Relaxed structures from a DFT study of interstitial H in amorphous Ga-Zn oxide (Ga:Zn = 2:1)

They can include metastable forms and reference structures, such as a clean host or a free molecule. Learned potentials proposed many of the starting structures, and made any amorphous part.

A periodic cell (Ga48HO96Zn24, net moment 1 μB), relaxed in r2SCAN:
169
Lattice="12.7739 0 0 0 12.7739 0 0 0 12.7739" pbc="T T T"
O 4.683 3.999 0.014
O 5.317 9.953 0.019
Ga 8.887 1.669 0.067
Ga 0.83 4.564 0.116
O 7.182 4.964 0.291
Ga 4.689 11.669 0.397
Ga 9.059 11.482 0.542
O 2.846 11.652 0.52
Ga 3.608 5.501 0.607
Ga 4.171 8.51 0.735
Zn 1.819 0.452 0.815
Zn 3.412 2.745 0.97
O 10.796 7.898 1.022
O 0.02 10.033 1.043
O 9.88 0.26 1.155
O 12.743 0.967 1.159
Ga 1.916 10.121 1.155
Ga 11.506 6.233 1.311
Ga 7.072 8.988 1.256
O 7.737 2.407 1.402
O 2.218 4.381 1.425
Ga 6.259 3.772 1.493
O 7.671 10.72 1.464
O 12.572 3.955 1.78
Zn 8.313 5.826 1.757
H 2.85 1.4 1.924
O 10.097 5.153 1.955
O 5.229 12.414 1.983
O 8.206 7.75 2.086
O 5.559 8.341 2.097
Ga 11.298 0.699 2.268
O 3.009 8.921 2.287
O 4.872 2.864 2.414
O 4.163 5.877 2.41
Ga 9.81 8.448 2.527
O 10.351 10.172 2.479
O 12.728 6.493 2.653
O 1.323 11.345 2.682
Ga 11.059 3.837 2.849
Ga 12.272 10.613 2.782
O 6.861 5.044 2.853
Ga 8.458 1.776 3.033
O 10.321 2.158 2.978
Ga 1.026 4.593 3.097
Zn 4.473 1.085 3.174
Ga 6.537 11.868 3.191
Zn 2.954 7.206 3.273
Zn 5.973 6.843 3.393
O 8.181 12.743 3.406
O 11.502 12.189 3.528
Zn 3.99 4.32 3.613
Zn 4.584 9.436 3.638
O 2.262 3.344 3.84
Zn 9.611 11.467 3.804
O 10.271 7.42 4.035
O 6.287 10.273 3.987
Ga 12.147 7.393 4.137
O 12.671 9.222 4.051
O 1.891 5.92 4.196
Ga 2.145 11.837 4.206
O 12.088 4.212 4.346
O 5.611 0.236 4.545
O 7.678 2.511 4.477
O 2.897 0.726 4.581
O 4.438 7.583 4.636
Zn 7.15 4.335 4.668
O 3.449 10.638 4.741
O 7.303 7.503 4.835
O 5.192 4.4 5.186
Zn 7.41 9.41 5.225
Ga 2.006 2.325 5.297
Ga 8.937 6.865 5.306
O 9.113 10.362 5.297
Zn 7.136 0.984 5.519
O 0.828 11.591 5.524
O 8.743 5.047 5.625
O 0.296 1.769 5.783
Ga 0.27 9.813 5.769
Ga 1.276 5.86 5.915
O 12.606 7.041 5.886
Zn 4.345 0.331 6.104
Ga 12.039 3.448 6.055
O 10.309 2.609 6.365
Ga 4.312 7.157 6.385
Ga 12.722 0.116 6.485
O 1.032 4.17 6.521
Ga 3.297 10.266 6.517
Ga 4.947 3.246 6.556
O 10.935 12.531 6.624
O 8.3 0.015 6.683
O 3.232 2.555 6.691
O 1.751 9.269 6.69
Ga 10.178 10.83 6.703
O 9.483 7.73 6.848
O 11.606 9.706 6.827
O 5.741 1.565 6.926
O 2.628 6.58 6.982
Ga 9.676 1.093 7.219
Ga 9.408 4.172 7.154
O 4.179 8.855 7.297
O 3.426 11.893 7.346
O 11.271 4.658 7.431
Zn 11.413 7.759 7.402
O 6.888 9.643 7.385
O 5.642 6.821 7.707
O 5.877 3.865 8.006
Ga 8.477 8.761 7.963
Zn 7.537 11.564 7.999
Zn 2.235 3.461 8.119
Ga 1.959 8.012 8.069
O 8.414 2.571 8.208
O 0.492 12.613 8.243
O 9.24 10.429 8.302
O 8.417 5.268 8.434
Ga 5.677 8.606 8.404
Ga 6.563 5.448 8.543
Ga 6.507 2.019 8.64
O 0.214 8.162 8.67
Ga 2.247 12.124 8.806
O 0.626 2.808 8.924
Ga 12.219 4.178 8.993
O 10.322 0.935 9.06
O 6.981 0.236 9.164
O 10.667 7.201 9.305
O 7.769 7.819 9.368
Ga 11.889 0.019 9.543
O 2.757 0.867 9.65
O 3.183 4.408 9.575
O 2.032 10.446 9.553
Ga 9.072 6.488 9.698
O 2.709 7.507 9.673
Ga 9.486 2.442 9.752
O 0.391 5.622 9.774
Zn 0.159 9.916 9.759
O 11.432 11.067 9.831
O 10.747 3.727 9.995
O 5.101 9.122 10.044
O 5.539 2.294 10.212
Ga 12.275 7.197 10.174
Ga 2.243 5.815 10.26
Zn 9.635 10.609 10.348
O 6.34 5.271 10.447
Zn 1.429 1.98 10.559
O 7.589 10.704 10.587
Zn 4.703 3.945 10.699
Zn 3.115 9.184 10.673
Zn 4.177 1.093 10.908
Ga 6.968 12.459 10.895
O 12.637 0.699 11.045
O 8.283 2.659 11.171
O 9.136 5.583 11.296
O 12.405 8.631 11.282
Ga 6.416 9.471 11.262
Ga 7.737 4.394 11.392
O 5.308 12.5 11.661
O 0.436 3.169 11.803
Zn 10.723 4.436 11.814
O 8.316 0.058 12.075
O 2.172 5.642 12.071
Zn 6.282 6.55 12.093
O 2.772 1.662 12.255
O 7.234 8.207 12.297
O 10.053 10.329 12.267
Ga 12.122 1.816 12.405
O 12.081 5.671 12.442
O 2.661 9.075 12.52
O 10.489 2.618 12.643
O 4.502 6.938 12.585
Ga 11.502 9.263 12.737

A periodic cell (Ga48HO96Zn24, net moment 1 μB), relaxed in HSE06:
169
Lattice="12.7739 0 0 0 12.7739 0 0 0 12.7739" pbc="T T T"
O 4.71 4.017 0.022
O 5.311 9.935 0.004
Ga 8.898 1.671 0.061
Ga 0.85 4.538 0.113
O 7.212 4.96 0.281
Ga 4.678 11.645 0.412
O 2.847 11.524 0.505
Ga 9.051 11.489 0.51
Ga 3.629 5.5 0.601
Ga 4.201 8.489 0.726
Zn 1.75 0.236 1.042
O 10.811 7.88 1
Zn 3.405 2.809 1.059
O 0.047 10.011 1.059
Ga 1.929 10.013 1.097
O 9.846 0.261 1.164
O 12.704 0.927 1.182
Ga 7.092 8.973 1.24
Ga 11.524 6.218 1.304
O 7.741 2.405 1.389
O 2.222 4.409 1.438
O 7.702 10.689 1.434
Ga 6.256 3.781 1.475
O 12.591 3.944 1.791
Zn 8.333 5.809 1.755
H 2.987 1.238 1.873
O 10.12 5.147 1.958
O 5.224 12.38 1.996
O 8.227 7.738 2.062
O 5.576 8.349 2.089
Ga 11.259 0.694 2.277
O 3.019 8.912 2.276
O 4.911 2.879 2.447
O 4.176 5.875 2.405
Ga 9.826 8.434 2.501
O 10.385 10.147 2.476
O 12.726 6.507 2.646
O 1.318 11.457 2.661
Ga 11.072 3.827 2.846
O 6.869 5.05 2.838
Ga 12.287 10.633 2.782
Ga 8.445 1.765 3.017
O 10.307 2.162 2.972
Ga 1.036 4.588 3.103
Zn 4.49 1.088 3.159
Ga 6.51 11.882 3.232
Zn 2.976 7.193 3.263
Zn 5.99 6.856 3.383
O 8.161 12.736 3.392
O 11.476 12.182 3.525
Zn 4.024 4.324 3.625
Zn 4.568 9.445 3.643
O 2.277 3.355 3.846
Zn 9.591 11.443 3.769
O 10.285 7.437 4.026
O 12.714 9.25 4.042
O 6.265 10.282 4
Ga 12.157 7.427 4.115
O 1.879 5.935 4.177
Ga 2.131 11.866 4.221
O 12.09 4.204 4.341
O 7.699 2.507 4.472
O 5.601 0.248 4.56
O 2.893 0.739 4.617
Zn 7.157 4.327 4.644
O 4.442 7.59 4.633
O 7.321 7.517 4.816
O 3.413 10.647 4.751
O 5.214 4.402 5.205
Zn 7.404 9.42 5.221
Ga 2.011 2.339 5.299
Ga 8.947 6.877 5.288
O 9.102 10.384 5.296
Zn 7.12 1.011 5.529
O 0.815 11.613 5.534
O 8.744 5.063 5.607
O 0.305 1.791 5.801
Ga 0.275 9.831 5.77
Ga 1.272 5.897 5.888
O 12.615 7.082 5.863
Zn 4.326 0.356 6.12
Ga 12.045 3.469 6.056
O 10.317 2.632 6.402
Ga 4.31 7.187 6.381
Ga 12.726 0.141 6.504
O 1.021 4.221 6.503
Ga 3.289 10.293 6.531
Ga 4.944 3.264 6.575
O 10.941 12.546 6.648
O 8.296 0.038 6.681
O 3.222 2.603 6.696
O 1.744 9.304 6.717
Ga 10.173 10.849 6.691
O 9.476 7.742 6.832
O 11.593 9.72 6.793
O 5.724 1.581 6.939
O 2.621 6.614 6.957
Ga 9.404 4.199 7.135
Ga 9.668 1.108 7.219
O 4.193 8.881 7.278
O 11.255 4.709 7.402
Zn 11.403 7.78 7.379
O 6.889 9.646 7.381
O 3.414 11.911 7.375
O 5.632 6.83 7.703
Ga 8.476 8.77 7.947
O 5.855 3.87 8.037
Zn 7.542 11.58 7.994
Zn 2.219 3.562 8.089
Ga 1.939 8.018 8.06
O 8.389 2.578 8.219
O 9.233 10.436 8.285
O 0.492 12.642 8.266
O 8.408 5.28 8.409
Ga 5.68 8.614 8.392
Ga 6.557 5.454 8.535
Ga 6.483 2.014 8.661
O 0.2 8.175 8.657
O 0.581 2.875 8.822
Ga 2.245 12.131 8.846
Ga 12.184 4.238 8.959
O 10.289 0.931 9.052
O 6.954 0.229 9.171
O 10.658 7.209 9.293
O 7.776 7.822 9.347
Ga 11.834 12.766 9.522
O 3.177 4.442 9.567
O 2.032 10.452 9.576
Ga 9.48 2.449 9.74
Ga 9.067 6.492 9.677
O 2.688 7.509 9.654
O 2.707 0.82 9.798
O 0.376 5.642 9.782
Zn 0.168 9.92 9.777
O 11.419 11.041 9.805
O 10.755 3.719 9.98
O 5.111 9.12 10.032
O 5.49 2.274 10.222
Ga 12.263 7.221 10.151
Ga 2.233 5.83 10.27
Zn 9.628 10.588 10.349
Zn 1.256 1.944 10.387
O 6.356 5.266 10.437
O 7.592 10.699 10.6
Zn 4.706 3.956 10.685
Zn 3.127 9.172 10.665
Ga 6.965 12.451 10.898
O 12.546 0.707 11.017
Zn 4.16 1.068 10.997
O 8.297 2.667 11.169
O 9.144 5.575 11.264
O 12.402 8.628 11.285
Ga 6.412 9.469 11.259
Ga 7.745 4.395 11.384
O 5.324 12.475 11.688
Zn 10.715 4.421 11.804
O 0.562 3.081 11.853
O 8.331 0.066 12.049
O 2.185 5.623 12.07
Zn 6.304 6.536 12.091
O 7.236 8.204 12.28
O 10.085 10.346 12.267
Ga 12.155 1.802 12.431
O 12.095 5.615 12.453
O 2.664 8.954 12.501
O 2.864 1.471 12.572
O 10.513 2.603 12.632
O 4.531 6.921 12.585
Ga 11.511 9.262 12.746

A periodic cell (Ga48HO96Zn24, charge -1), relaxed in r2SCAN:
169
Lattice="12.7739 0 0 0 12.7739 0 0 0 12.7739" pbc="T T T"
O 4.739 4.037 0.039
O 5.308 9.95 0
Ga 8.879 1.676 0.059
Ga 0.843 4.577 0.108
O 7.223 4.981 0.292
Ga 4.667 11.667 0.379
Ga 9.049 11.49 0.501
O 2.829 11.638 0.495
Ga 3.621 5.503 0.609
Ga 4.171 8.517 0.729
Zn 1.883 0.478 0.952
Zn 3.378 2.74 0.981
O 10.769 7.906 0.988
O 9.87 0.255 1.145
O 0.02 10.022 1.055
Ga 1.914 10.127 1.142
O 12.738 0.958 1.194
Ga 11.499 6.248 1.272
Ga 7.085 8.987 1.25
O 7.73 2.415 1.388
O 2.219 4.397 1.426
O 7.7 10.701 1.434
Ga 6.24 3.785 1.477
O 12.574 3.972 1.761
Zn 8.316 5.833 1.761
O 10.097 5.155 1.904
O 5.216 12.406 1.96
H 2.832 1.303 2.122
O 8.208 7.752 2.099
O 5.564 8.363 2.096
Ga 11.281 0.688 2.278
O 3.012 8.931 2.281
O 4.883 2.881 2.415
O 4.156 5.89 2.417
Ga 9.822 8.437 2.526
O 10.366 10.156 2.496
O 12.71 6.515 2.615
O 1.312 11.353 2.7
Ga 11.044 3.835 2.799
O 6.856 5.064 2.848
Ga 12.276 10.608 2.8
Ga 8.432 1.782 3.024
O 10.299 2.159 2.959
Zn 4.327 1.084 3.121
Ga 1.026 4.601 3.088
Ga 6.463 11.931 3.238
Zn 2.949 7.217 3.274
Zn 5.963 6.853 3.381
O 8.145 12.75 3.403
O 11.474 12.181 3.54
Zn 4.009 4.298 3.595
Zn 4.563 9.466 3.626
Zn 9.572 11.46 3.776
O 2.261 3.387 3.875
O 10.281 7.404 4.035
O 6.259 10.313 4.007
Ga 12.165 7.362 4.141
O 12.677 9.199 4.059
O 1.827 5.977 4.18
Ga 2.113 11.898 4.229
O 12.029 4.23 4.307
O 5.535 0.307 4.519
O 7.669 2.529 4.472
O 4.439 7.599 4.63
O 2.804 0.771 4.713
Zn 7.141 4.352 4.658
O 3.414 10.659 4.728
O 7.302 7.512 4.835
O 5.183 4.455 5.205
Zn 7.399 9.417 5.202
Ga 8.94 6.873 5.303
O 9.103 10.359 5.289
Ga 1.925 2.481 5.408
Zn 7.083 1.013 5.507
O 0.794 11.573 5.533
O 8.734 5.058 5.627
O 0.224 1.755 5.761
Ga 0.27 9.794 5.773
Ga 1.275 5.807 5.915
O 12.605 7.008 5.903
Ga 11.986 3.431 5.998
Zn 4.264 0.422 6.11
O 10.257 2.603 6.336
O 1.004 4.086 6.393
Ga 4.323 7.131 6.368
Ga 12.7 0.112 6.481
Ga 3.293 10.274 6.501
Ga 4.957 3.292 6.572
O 10.913 12.516 6.637
O 8.264 0.028 6.653
O 3.26 2.56 6.736
O 1.752 9.267 6.7
Ga 10.179 10.808 6.693
O 9.485 7.73 6.85
O 11.602 9.681 6.829
O 5.737 1.596 6.929
O 2.635 6.55 6.96
Ga 9.408 4.169 7.147
Ga 9.649 1.086 7.208
O 4.164 8.842 7.276
O 11.289 4.624 7.409
Zn 11.428 7.739 7.412
O 6.878 9.637 7.388
O 3.45 11.884 7.354
O 5.652 6.827 7.709
O 5.907 3.885 8.017
Ga 1.979 7.978 8.049
Ga 8.467 8.754 7.959
Zn 7.527 11.566 7.97
O 8.416 2.566 8.212
O 0.498 12.623 8.238
O 9.227 10.427 8.289
O 8.444 5.265 8.435
Ga 5.647 8.617 8.388
Zn 2.496 2.959 8.47
Ga 6.519 2.022 8.641
Ga 6.59 5.466 8.559
O 0.253 8.169 8.684
Ga 2.27 12.17 8.793
Ga 12.289 4.145 8.946
O 10.321 0.932 9.048
O 0.666 2.764 8.956
O 6.983 0.228 9.145
O 10.729 7.164 9.286
O 7.816 7.803 9.38
Ga 11.894 0.027 9.537
O 2.8 0.994 9.513
O 3.276 4.344 9.641
O 2.047 10.518 9.603
Ga 9.51 2.451 9.743
O 0.443 5.606 9.734
Ga 9.124 6.481 9.69
O 2.745 7.479 9.655
Zn 0.181 9.927 9.754
O 11.438 11.067 9.794
O 10.791 3.72 9.952
O 5.102 9.119 10.038
O 5.559 2.278 10.215
Ga 2.292 5.764 10.228
Ga 12.327 7.177 10.184
Zn 9.641 10.615 10.325
O 6.395 5.284 10.459
O 7.59 10.706 10.59
Zn 1.411 1.929 10.685
Zn 3.104 9.178 10.67
Zn 4.787 3.94 10.785
Zn 4.149 1.131 10.936
Ga 6.945 12.46 10.879
O 12.61 0.678 11.07
O 8.303 2.675 11.157
O 9.213 5.583 11.29
O 12.413 8.636 11.271
Ga 6.416 9.471 11.26
Ga 7.803 4.42 11.405
O 5.275 12.484 11.623
O 0.361 3.19 11.829
Zn 10.811 4.405 11.775
O 2.199 5.623 12.048
O 8.297 0.072 12.057
Zn 6.293 6.545 12.105
O 10.077 10.353 12.239
O 2.768 1.661 12.251
O 7.24 8.206 12.292
Ga 12.115 1.794 12.449
O 12.112 5.71 12.406
O 2.648 9.047 12.516
O 10.483 2.614 12.642
O 4.515 6.942 12.591
Ga 11.509 9.272 12.728

A periodic cell (Ga48HO96Zn24, charge -1), relaxed in HSE06:
169
Lattice="12.7739 0 0 0 12.7739 0 0 0 12.7739" pbc="T T T"
O 4.743 4.048 0.032
Ga 8.877 1.673 0.053
Ga 0.841 4.571 0.121
O 7.226 4.973 0.281
Ga 4.672 11.667 0.386
Ga 9.047 11.489 0.484
O 2.838 11.632 0.519
Ga 3.619 5.499 0.611
Ga 4.177 8.519 0.733
Zn 1.883 0.477 0.934
Zn 3.383 2.746 0.969
O 10.779 7.898 0.988
O 9.859 0.25 1.142
O 0.028 10.012 1.062
O 12.73 0.945 1.181
Ga 7.096 8.97 1.24
Ga 1.921 10.121 1.153
Ga 11.502 6.241 1.288
O 7.734 2.408 1.382
O 2.222 4.394 1.428
O 7.72 10.673 1.408
Ga 6.245 3.783 1.466
O 12.587 3.966 1.783
Zn 8.325 5.816 1.753
O 10.108 5.146 1.922
O 5.227 12.401 1.963
H 2.819 1.307 2.134
O 8.22 7.738 2.08
O 5.575 8.363 2.09
Ga 11.278 0.677 2.263
O 3.024 8.926 2.282
O 4.892 2.874 2.394
O 4.156 5.883 2.416
Ga 9.827 8.422 2.52
O 10.38 10.132 2.512
O 12.701 6.516 2.628
O 1.314 11.335 2.714
Ga 11.055 3.825 2.809
O 6.858 5.057 2.835
Ga 12.281 10.596 2.804
O 10.305 2.151 2.942
Ga 8.442 1.764 3.008
Zn 4.337 1.083 3.11
Ga 1.036 4.59 3.097
Zn 2.96 7.204 3.278
Ga 6.452 11.94 3.259
Zn 5.969 6.856 3.376
O 8.139 12.739 3.389
O 11.472 12.172 3.52
Zn 4.026 4.283 3.586
Zn 4.557 9.464 3.633
Zn 9.573 11.448 3.765
O 2.27 3.389 3.887
O 10.281 7.403 4.035
O 6.248 10.32 4.01
Ga 12.163 7.366 4.146
O 12.683 9.195 4.071
O 1.816 5.976 4.177
Ga 2.108 11.896 4.237
O 12.032 4.213 4.316
O 5.534 0.315 4.526
O 7.697 2.515 4.458
Zn 7.156 4.332 4.64
O 4.44 7.593 4.637
O 2.796 0.767 4.719
O 3.407 10.662 4.742
O 7.314 7.52 4.821
O 5.204 4.414 5.19
Zn 7.398 9.423 5.197
Ga 8.939 6.873 5.298
O 9.094 10.378 5.298
Ga 1.928 2.478 5.411
Zn 7.083 1.027 5.511
O 0.787 11.578 5.537
O 8.736 5.062 5.626
O 0.23 1.759 5.779
Ga 0.274 9.8 5.777
Ga 1.272 5.807 5.909
O 12.604 7.003 5.902
Ga 11.992 3.431 6.007
Zn 4.256 0.428 6.114
O 10.261 2.609 6.352
O 1.007 4.091 6.393
Ga 4.312 7.158 6.378
Ga 12.698 0.114 6.485
Ga 3.288 10.282 6.511
Ga 4.96 3.29 6.574
O 10.913 12.519 6.643
O 8.265 0.046 6.663
O 3.262 2.57 6.737
O 1.75 9.281 6.717
Ga 10.177 10.815 6.694
O 9.474 7.739 6.839
O 11.595 9.687 6.811
O 5.737 1.6 6.935
O 2.624 6.571 6.95
Ga 9.414 4.177 7.142
Ga 9.653 1.092 7.213
O 4.175 8.858 7.272
O 11.293 4.617 7.414
Zn 11.417 7.751 7.397
O 6.879 9.638 7.393
O 3.442 11.888 7.361
O 5.643 6.832 7.709
O 5.899 3.891 8.016
Ga 1.956 7.977 8.05
Ga 8.464 8.758 7.954
Zn 7.532 11.573 7.969
O 8.411 2.57 8.221
O 0.494 12.634 8.239
O 9.226 10.425 8.287
O 8.44 5.268 8.421
Ga 5.651 8.62 8.389
Zn 2.494 2.985 8.466
Ga 6.588 5.469 8.549
Ga 6.52 2.019 8.643
O 0.237 8.185 8.677
Ga 2.263 12.178 8.796
O 10.325 0.947 9.046
O 0.674 2.79 8.969
Ga 12.287 4.155 8.956
O 6.971 0.223 9.152
O 10.715 7.172 9.277
O 7.815 7.798 9.363
Ga 11.89 0.034 9.533
O 2.795 0.994 9.517
O 3.266 4.369 9.646
O 2.04 10.538 9.62
Ga 9.509 2.458 9.741
O 0.428 5.624 9.744
Ga 9.117 6.479 9.679
O 2.716 7.487 9.654
Zn 0.179 9.941 9.772
O 11.435 11.08 9.791
O 10.792 3.719 9.952
O 5.106 9.116 10.036
O 5.55 2.282 10.205
Ga 2.276 5.775 10.244
Ga 12.313 7.198 10.16
Zn 9.646 10.61 10.329
O 6.401 5.282 10.448
O 7.587 10.703 10.603
Zn 1.41 1.927 10.688
Zn 3.1 9.186 10.671
Zn 4.787 3.947 10.77
Zn 4.152 1.118 10.928
Ga 6.944 12.454 10.881
O 12.604 0.684 11.061
O 8.307 2.681 11.154
O 9.21 5.577 11.27
O 12.401 8.634 11.27
Ga 6.407 9.475 11.265
Ga 7.802 4.421 11.396
O 5.283 12.485 11.635
O 0.369 3.182 11.848
Zn 10.809 4.402 11.775
O 8.3 0.073 12.047
O 2.192 5.62 12.058
Zn 6.278 6.536 12.1
O 10.093 10.356 12.243
O 2.777 1.653 12.252
O 7.221 8.199 12.283
Ga 12.114 1.79 12.443
O 12.109 5.686 12.436
O 2.657 9.055 12.523
O 10.481 2.6 12.627
O 4.508 6.942 12.603
Ga 11.515 9.267 12.737
O 5.303 9.954 12.773

A periodic cell (Ga48HO96Zn24, charge +1), relaxed in r2SCAN:
169
Lattice="12.7739 0 0 0 12.7739 0 0 0 12.7739" pbc="T T T"
Ga 8.908 1.666 0.09
Ga 0.83 4.555 0.107
O 7.062 4.91 0.326
Ga 5.013 11.627 0.356
Ga 3.558 5.563 0.544
Ga 9.1 11.477 0.511
O 3.132 11.647 0.535
Ga 4.224 8.554 0.722
H 3.065 12.569 0.941
Zn 3.393 2.908 1.025
O 10.875 7.937 1.024
O 0.114 10.115 1.089
Ga 2.001 10.185 1.136
Ga 7.104 8.98 1.182
O 9.722 0.282 1.273
O 12.489 0.955 1.295
Ga 11.523 6.24 1.278
O 7.761 10.673 1.43
O 7.792 2.419 1.452
O 2.173 4.522 1.46
O 3.069 1.168 1.624
Ga 6.436 3.783 1.713
Zn 8.335 5.88 1.698
O 12.56 3.919 1.786
O 10.1 5.162 1.883
O 5.526 12.465 1.87
Zn 1.371 0.641 2.002
O 8.243 7.774 2.054
O 5.593 8.381 2.079
O 4.202 5.923 2.345
O 3.045 9.006 2.285
Ga 11.084 0.719 2.412
O 4.952 3.01 2.424
Ga 9.836 8.474 2.506
O 10.396 10.196 2.49
O 12.73 6.489 2.636
O 1.37 11.546 2.721
Ga 11.041 3.871 2.844
Ga 12.277 10.655 2.813
O 6.987 5.134 2.932
Zn 4.531 1.119 2.976
Ga 8.413 1.792 3.112
O 10.25 2.224 3.107
Ga 1.01 4.653 3.082
Zn 3.002 7.236 3.227
Ga 6.551 11.904 3.275
Zn 6.015 6.895 3.385
Zn 3.971 4.388 3.595
O 11.495 12.198 3.608
O 8.19 12.767 3.554
Zn 4.601 9.462 3.66
O 2.23 3.374 3.822
Zn 9.59 11.43 3.839
O 10.293 7.458 4.028
O 12.737 9.262 4.034
O 6.286 10.305 4.037
Ga 12.166 7.429 4.107
O 1.918 5.976 4.166
O 12.041 4.29 4.345
Ga 2.161 11.856 4.351
O 5.521 0.294 4.476
O 7.551 2.575 4.479
O 4.462 7.608 4.612
O 2.795 0.764 4.71
Zn 7.122 4.422 4.764
O 7.331 7.535 4.834
O 3.454 10.646 4.795
O 5.141 4.522 5.204
Ga 1.966 2.402 5.318
Ga 8.963 6.903 5.309
Zn 7.405 9.423 5.264
O 9.12 10.358 5.34
Zn 7.061 1.016 5.501
O 0.788 11.589 5.577
O 8.739 5.093 5.663
O 0.246 1.824 5.783
Ga 0.279 9.79 5.793
Ga 1.289 5.926 5.873
O 12.635 7.12 5.862
Ga 11.999 3.51 6.042
Zn 4.281 0.394 6.073
O 10.293 2.67 6.412
Ga 4.331 7.146 6.355
Ga 12.716 0.168 6.502
Ga 4.907 3.309 6.534
O 0.995 4.238 6.467
Ga 3.317 10.289 6.581
O 8.266 0.09 6.659
O 3.193 2.653 6.713
O 1.764 9.295 6.73
Ga 10.211 10.838 6.72
O 10.932 12.556 6.665
O 11.613 9.695 6.84
O 5.683 1.6 6.891
O 9.499 7.724 6.884
O 2.639 6.594 6.969
Ga 9.662 1.126 7.215
Ga 9.392 4.236 7.193
O 4.213 8.856 7.265
O 11.241 4.758 7.429
Zn 11.411 7.75 7.422
O 6.919 9.649 7.372
O 3.427 11.934 7.393
O 5.663 6.828 7.687
O 5.943 3.891 7.922
Zn 7.549 11.575 7.925
Ga 8.505 8.779 7.986
Zn 2.166 3.652 8.051
Ga 1.951 8.009 8.07
O 8.416 2.604 8.239
O 9.25 10.458 8.3
O 0.5 12.704 8.274
Ga 5.693 8.607 8.367
Ga 6.554 2.05 8.547
O 8.418 5.314 8.491
Ga 6.561 5.46 8.547
O 0.195 8.126 8.673
O 0.569 2.896 8.838
Ga 2.218 12.115 8.833
Ga 12.153 4.255 8.98
O 6.93 0.217 9.112
O 10.269 0.926 9.064
O 10.616 7.266 9.419
O 7.755 7.884 9.415
Ga 11.831 0.007 9.531
O 3.137 4.496 9.497
O 2.053 10.42 9.529
O 2.715 7.539 9.668
Ga 9.485 2.443 9.787
O 0.358 5.635 9.798
Ga 9.028 6.521 9.792
Zn 0.2 9.887 9.76
O 11.477 11.036 9.786
O 2.684 0.73 9.93
O 10.749 3.727 10.039
O 5.15 9.14 10.011
O 5.542 2.345 10.084
Ga 12.256 7.209 10.217
Ga 2.215 5.865 10.27
Zn 9.709 10.577 10.347
Zn 1.247 1.955 10.362
O 6.296 5.257 10.439
Zn 4.427 0.898 10.496
Zn 4.604 3.938 10.62
O 7.705 10.655 10.598
Zn 3.182 9.196 10.653
Ga 7.119 12.416 10.827
O 12.519 0.762 11.023
O 8.279 2.649 11.213
Ga 6.561 9.34 11.153
O 12.496 8.638 11.319
Ga 7.635 4.351 11.417
O 9.04 5.556 11.362
O 5.454 12.516 11.595
Zn 10.6 4.433 11.871
O 8.458 0.056 11.992
O 0.838 2.919 12.053
O 2.064 5.754 12.071
Zn 6.219 6.508 12.096
O 7.298 8.093 12.264
O 10.181 10.381 12.273
O 12.053 5.592 12.416
Ga 12.179 1.822 12.474
O 4.46 6.997 12.53
O 2.74 9.182 12.506
O 4.363 4.017 12.556
O 10.526 2.609 12.664
O 5.48 9.895 12.723
Ga 11.606 9.308 12.764
